Relaxed structures from a DFT study of these cases:
- the reaction C4H12NOSi* + H2O → C4H13NOSi + OH* at a full inhibitor layer of bis(dimethylamino)dimethylsilane (bound by SiMe2(NMe2)2 + H* → SiC4H12N* + C2H7N; 1.4 per nm²) on Cu2O(100) with 5.6 bridging OH per nm² (a model of copper's native oxide)
- the reaction C4H12NSi* + H2O → C4H13NOSi + H* at a full inhibitor layer of bis(dimethylamino)dimethylsilane (bound by SiMe2(NMe2)2 + H* → SiC4H12N* + C2H7N; 1.4 per nm²) on Cu2O(100) with 5.6 bridging OH per nm² (a model of copper's native oxide)
- H2O adsorbed on a full inhibitor layer of bis(dimethylamino)dimethylsilane (bound by SiMe2(NMe2)2 + H* → SiC4H12N* + C2H7N; 1.4 per nm²) on Cu2O(100) with 5.6 bridging OH per nm² (a model of copper's native oxide)

They can include metastable forms and reference structures, such as a clean host or a free molecule. Learned potentials proposed many of the starting structures, and made any amorphous part.

A slab (C8Cu64H38N2O40Si2), relaxed in r2SCAN+rVV10 with the first 56 atoms held:
154
Lattice="11.9648 0 0 0 11.9648 0 0 0 27.5" pbc="T T F"
H 2.984 0.804 6.008
H 8.967 0.816 6.012
H 5.975 3.802 6.002
H 11.955 3.81 6.005
H 2.991 6.791 6.003
H 8.97 6.787 6
H 5.982 9.79 6.003
H 11.963 9.783 6.015
O 5.976 2.989 6.521
O 11.957 2.994 6.521
O 2.989 5.976 6.522
O 8.971 5.975 6.521
O 5.98 8.975 6.521
O 11.962 8.967 6.53
O 2.984 11.954 6.526
O 8.966 11.963 6.525
Cu 1.565 0.014 7.71
Cu 4.402 0.014 7.711
Cu 7.549 0.019 7.711
Cu 10.384 0.017 7.71
Cu 1.411 3.013 7.706
Cu 4.558 3.011 7.706
Cu 7.394 3.013 7.707
Cu 10.54 3.014 7.707
Cu 1.57 6.001 7.706
Cu 4.406 5.999 7.708
Cu 7.552 5.999 7.706
Cu 10.388 6.001 7.708
Cu 1.416 8.988 7.714
Cu 4.563 8.997 7.706
Cu 7.397 8.995 7.708
Cu 10.542 8.988 7.713
O 5.975 0.001 8.656
O 2.984 2.989 8.651
O 8.967 2.991 8.653
O 5.98 5.982 8.652
O 11.962 5.983 8.652
O 2.992 8.972 8.655
O 8.968 8.971 8.656
O 11.957 11.963 8.655
Cu 2.983 1.487 9.713
Cu 5.978 1.505 9.71
Cu 8.969 1.488 9.714
Cu 11.959 1.503 9.708
Cu 2.985 4.491 9.708
Cu 5.98 4.481 9.716
Cu 8.97 4.493 9.71
Cu 11.96 4.482 9.714
Cu 2.989 7.469 9.715
Cu 5.978 7.486 9.708
Cu 8.969 7.469 9.718
Cu 11.961 7.485 9.71
Cu 2.986 10.476 9.71
Cu 5.977 10.463 9.717
Cu 8.969 10.476 9.71
Cu 11.958 10.46 9.715
O 8.972 0.001 10.793
O 6.017 2.992 10.794
O 11.894 2.986 10.79
O 3.017 5.976 10.781
O 9.001 5.979 10.785
O 0.032 8.969 10.795
O 5.912 8.973 10.791
O 2.987 11.959 10.792
Cu 1.445 2.946 11.827
Cu 4.493 2.968 11.822
Cu 10.499 5.935 11.845
Cu 4.515 6.016 11.843
Cu 7.428 9.007 11.828
Cu 10.474 8.986 11.825
Cu 7.483 0.017 11.872
Cu 7.479 3.033 11.912
Cu 10.43 3 11.91
Cu 1.536 5.918 11.857
Cu 7.518 6.034 11.857
Cu 1.496 8.918 11.912
Cu 4.447 8.953 11.911
Cu 1.5 11.937 11.872
Cu 4.479 11.956 11.869
Cu 10.462 11.963 11.871
O 5.981 0.025 12.932
O 2.97 2.908 12.851
O 0.036 5.862 12.901
O 6.016 6.092 12.899
O 8.951 9.04 12.854
O 0 11.93 12.935
O 8.954 3.061 13.014
O 2.971 8.886 13.014
Cu 2.972 1.364 13.85
Cu 3.001 4.468 13.823
Cu 5.921 4.481 13.764
Cu 8.986 7.48 13.825
Cu 11.903 7.473 13.766
Cu 0.018 1.519 13.906
Cu 8.962 1.461 13.913
Cu 5.919 1.604 13.865
Cu 0.029 4.305 13.879
Cu 9.098 4.65 13.936
Cu 3.114 7.297 13.935
Cu 6.01 7.649 13.877
Cu 6 10.436 13.904
Cu 11.9 10.35 13.865
Cu 2.975 10.488 13.911
Cu 8.957 10.585 13.851
O 5.805 3.079 14.952
O 11.783 8.874 14.953
O 8.918 0.016 15.07
O 0.03 2.918 15.114
O 3.097 5.834 15.06
O 9.084 6.112 15.06
O 6.01 9.036 15.111
O 2.929 11.933 15.067
H 9.728 0.008 15.596
H 0.879 2.918 15.574
H 3.915 5.64 15.566
H 9.903 6.305 15.565
H 6.859 9.037 15.573
H 3.737 11.941 15.596
H 6.871 5.938 16.232
H 0.889 6.004 16.249
Si 5.843 3.317 16.576
H 8.235 3.95 16.61
H 2.257 7.98 16.591
Si 11.836 8.633 16.576
H 11.535 4.987 16.844
H 5.56 6.964 16.83
H 8.02 2.229 16.921
N 5.165 4.896 16.936
N 11.151 7.058 16.94
H 2.059 9.705 16.899
H 3.786 1.977 16.962
C 0.111 5.926 17.013
C 6.096 6.023 17
H 9.791 9.988 16.981
H 5.261 1.017 17.144
C 7.615 3.221 17.14
C 1.648 8.716 17.125
H 11.274 10.937 17.152
C 4.803 1.987 17.364
C 10.811 9.97 17.375
H 3.375 4.235 17.832
H 3.612 5.982 17.842
H 9.582 5.984 17.834
H 9.359 7.731 17.822
C 10.1 6.942 17.947
C 4.123 5.019 17.951
H 0.606 5.859 17.995
H 6.597 6.091 17.978
H 7.72 3.404 18.214
H 1.761 8.535 18.198
H 4.74 2.08 18.451
H 10.757 9.876 18.462
H 4.523 4.968 18.975
H 10.492 6.991 18.974

A slab (C4Cu64H27NO40Si), relaxed in r2SCAN+rVV10 with the first 56 atoms held:
137
Lattice="11.9648 0 0 0 11.9648 0 0 0 27.5" pbc="T T F"
H 2.984 0.804 6.008
H 8.967 0.816 6.012
H 5.975 3.802 6.002
H 11.955 3.81 6.005
H 2.991 6.791 6.003
H 8.97 6.787 6
H 5.982 9.79 6.003
H 11.963 9.783 6.015
O 5.976 2.989 6.521
O 11.957 2.994 6.521
O 2.989 5.976 6.522
O 8.971 5.975 6.521
O 5.98 8.975 6.521
O 11.962 8.967 6.53
O 2.984 11.954 6.526
O 8.966 11.963 6.525
Cu 1.565 0.014 7.71
Cu 4.402 0.014 7.711
Cu 7.549 0.019 7.711
Cu 10.384 0.017 7.71
Cu 1.411 3.013 7.706
Cu 4.558 3.011 7.706
Cu 7.394 3.013 7.707
Cu 10.54 3.014 7.707
Cu 1.57 6.001 7.706
Cu 4.406 5.999 7.708
Cu 7.552 5.999 7.706
Cu 10.388 6.001 7.708
Cu 1.416 8.988 7.714
Cu 4.563 8.997 7.706
Cu 7.397 8.995 7.708
Cu 10.542 8.988 7.713
O 5.975 0.001 8.656
O 2.984 2.989 8.651
O 8.967 2.991 8.653
O 5.98 5.982 8.652
O 11.962 5.983 8.652
O 2.992 8.972 8.655
O 8.968 8.971 8.656
O 11.957 11.963 8.655
Cu 2.983 1.487 9.713
Cu 5.978 1.505 9.71
Cu 8.969 1.488 9.714
Cu 11.959 1.503 9.708
Cu 2.985 4.491 9.708
Cu 5.98 4.481 9.716
Cu 8.97 4.493 9.71
Cu 11.96 4.482 9.714
Cu 2.989 7.469 9.715
Cu 5.978 7.486 9.708
Cu 8.969 7.469 9.718
Cu 11.961 7.485 9.71
Cu 2.986 10.476 9.71
Cu 5.977 10.463 9.717
Cu 8.969 10.476 9.71
Cu 11.958 10.46 9.715
O 5.993 2.991 10.787
O 11.903 2.99 10.787
O 2.98 5.975 10.786
O 9.024 5.977 10.787
O 0.031 8.97 10.799
O 5.939 8.973 10.794
O 2.993 11.96 10.79
O 8.966 11.963 10.793
Cu 1.446 2.972 11.831
Cu 4.477 2.982 11.822
Cu 4.492 6.015 11.831
Cu 7.527 6.024 11.843
Cu 7.446 8.988 11.849
Cu 10.483 8.984 11.848
Cu 7.483 0 11.879
Cu 7.465 3.001 11.882
Cu 10.431 2.985 11.89
Cu 1.512 5.968 11.888
Cu 10.506 5.975 11.873
Cu 1.499 8.929 11.914
Cu 4.464 8.949 11.901
Cu 1.5 11.943 11.861
Cu 4.481 11.95 11.871
Cu 10.463 11.96 11.86
O 5.981 0.008 12.939
O 2.964 2.945 12.859
O 6.013 6.087 12.866
O 8.964 8.996 12.892
O 0.001 11.95 12.921
O 8.942 2.992 12.97
O 0.024 5.977 12.962
O 2.985 8.886 13
Cu 2.958 1.391 13.836
Cu 3.003 4.5 13.834
Cu 5.943 4.485 13.752
Cu 8.969 1.408 13.896
Cu 0.013 1.557 13.871
Cu 5.924 1.596 13.854
Cu 0.026 4.392 13.888
Cu 9.005 4.592 13.87
Cu 9.036 7.432 13.856
Cu 6.006 7.631 13.864
Cu 11.927 7.555 13.895
Cu 6.005 10.416 13.906
Cu 11.933 10.383 13.879
Cu 2.961 10.487 13.895
Cu 8.999 10.549 13.875
Cu 3.122 7.316 13.955
O 5.833 3.079 14.932
O 2.879 11.946 15.026
O 11.953 2.967 15.067
O 3.1 5.857 15.074
O 9.064 6.02 15.056
O 6.011 9.01 15.103
O 11.919 8.974 15.078
O 8.987 11.951 15.086
H 9.922 5.991 15.501
H 9.825 0.017 15.566
H 0.806 2.963 15.58
H 3.912 5.657 15.585
H 6.851 9.008 15.579
H 11.082 8.977 15.559
H 3.644 11.954 15.615
H 6.873 5.874 16.195
Si 5.828 3.273 16.563
H 8.23 3.853 16.695
H 5.593 6.919 16.823
H 3.725 1.985 16.881
H 7.971 2.122 16.904
N 5.175 4.855 16.94
H 5.171 0.976 17.049
C 6.121 5.971 16.981
C 7.581 3.11 17.166
C 4.737 1.951 17.294
H 3.408 4.21 17.89
H 3.654 5.954 17.886
H 6.647 6.032 17.946
C 4.162 4.99 17.984
H 7.662 3.231 18.25
H 4.664 2.01 18.383
H 4.592 4.94 18.996

A slab (C4Cu64H27NO40Si), relaxed in r2SCAN+rVV10 with the first 56 atoms held:
137
Lattice="11.9648 0 0 0 11.9648 0 0 0 27.5" pbc="T T F"
H 2.984 0.804 6.008
H 8.967 0.816 6.012
H 5.975 3.802 6.002
H 11.955 3.81 6.005
H 2.991 6.791 6.003
H 8.97 6.787 6
H -0.001 9.783 6.015
H 5.982 9.79 6.003
O 5.976 2.989 6.521
O 11.957 2.994 6.521
O 2.989 5.976 6.522
O 8.971 5.975 6.521
O 5.98 8.975 6.521
O 11.962 8.967 6.53
O 2.984 11.954 6.526
O 8.966 11.963 6.525
Cu 1.565 0.014 7.71
Cu 4.402 0.014 7.711
Cu 7.549 0.019 7.712
Cu 10.384 0.017 7.71
Cu 1.411 3.013 7.706
Cu 4.558 3.011 7.706
Cu 7.394 3.013 7.707
Cu 10.54 3.014 7.707
Cu 1.57 6.001 7.706
Cu 4.406 5.999 7.708
Cu 7.552 5.999 7.706
Cu 10.388 6.001 7.708
Cu 1.416 8.988 7.714
Cu 4.563 8.997 7.706
Cu 7.397 8.995 7.708
Cu 10.542 8.988 7.713
O 5.975 0.001 8.656
O 2.984 2.988 8.651
O 8.967 2.99 8.653
O 5.98 5.982 8.652
O 11.962 5.983 8.652
O 2.992 8.972 8.655
O 8.968 8.971 8.656
O 11.957 11.963 8.655
Cu 2.983 1.487 9.714
Cu 5.978 1.505 9.71
Cu 8.969 1.488 9.714
Cu 11.958 1.503 9.708
Cu 2.985 4.491 9.708
Cu 5.98 4.481 9.716
Cu 8.97 4.493 9.71
Cu 11.96 4.482 9.714
Cu 2.989 7.469 9.715
Cu 5.978 7.486 9.708
Cu 8.969 7.469 9.718
Cu 11.961 7.485 9.71
Cu 2.986 10.476 9.71
Cu 5.977 10.464 9.717
Cu 8.969 10.476 9.71
Cu 11.958 10.46 9.715
O 5.987 2.991 10.788
O 11.911 2.99 10.787
O 2.975 5.975 10.786
O 9.016 5.977 10.787
O 0.032 8.97 10.797
O 5.961 8.974 10.793
O 2.986 11.959 10.792
O 8.958 11.963 10.791
Cu 1.45 2.966 11.837
Cu 4.472 2.979 11.826
Cu 4.487 6.015 11.829
Cu 7.52 6.024 11.845
Cu 7.469 8.987 11.849
Cu 7.475 0.003 11.877
Cu 7.462 3 11.883
Cu 10.436 2.984 11.884
Cu 1.504 5.964 11.886
Cu 10.496 5.977 11.876
Cu 1.512 8.928 11.896
Cu 4.485 8.951 11.895
Cu 10.497 8.98 11.86
Cu 1.491 11.943 11.86
Cu 4.476 11.946 11.87
Cu 10.451 11.954 11.863
O 5.974 0.011 12.939
O 2.964 2.932 12.872
O 6.004 6.091 12.867
O 8.98 8.992 12.9
O 11.955 11.943 12.92
O 8.946 2.99 12.964
O 0.016 5.976 12.96
O 3.001 8.883 12.984
Cu 5.936 4.487 13.748
Cu 2.955 1.372 13.841
Cu 2.984 4.497 13.833
Cu 8.974 1.411 13.899
Cu 5.918 1.598 13.855
Cu 11.962 1.55 13.869
Cu 0.018 4.39 13.884
Cu 9.011 4.583 13.875
Cu 3.114 7.315 13.943
Cu 9.027 7.426 13.857
Cu 0.016 7.552 13.896
Cu 6.013 7.628 13.873
Cu 0.021 10.375 13.875
Cu 6.016 10.418 13.902
Cu 2.973 10.483 13.884
Cu 8.982 10.551 13.871
O 5.821 3.084 14.93
O 2.895 11.926 15.038
O 11.941 2.963 15.062
O 3.082 5.86 15.069
O 9.041 6.013 15.054
O 6.025 9.014 15.103
O 11.962 8.971 15.081
O 8.954 11.951 15.08
H 9.882 6.013 15.528
H 0.793 2.957 15.577
H 3.896 5.655 15.58
H 0.819 8.974 15.588
H 6.866 9.014 15.577
H 3.678 11.937 15.601
H 9.776 11.948 15.588
H 6.858 5.898 16.192
Si 5.813 3.294 16.558
H 8.211 3.886 16.689
H 5.576 6.941 16.82
H 3.718 1.992 16.882
H 7.959 2.157 16.925
N 5.15 4.879 16.918
C 6.1 5.992 16.974
H 5.173 0.998 17.069
C 7.564 3.147 17.171
C 4.729 1.972 17.301
H 3.376 4.235 17.857
H 3.633 5.978 17.868
H 6.62 6.044 17.943
C 4.135 5.01 17.96
H 7.639 3.286 18.253
H 4.651 2.045 18.388
H 4.561 4.95 18.972
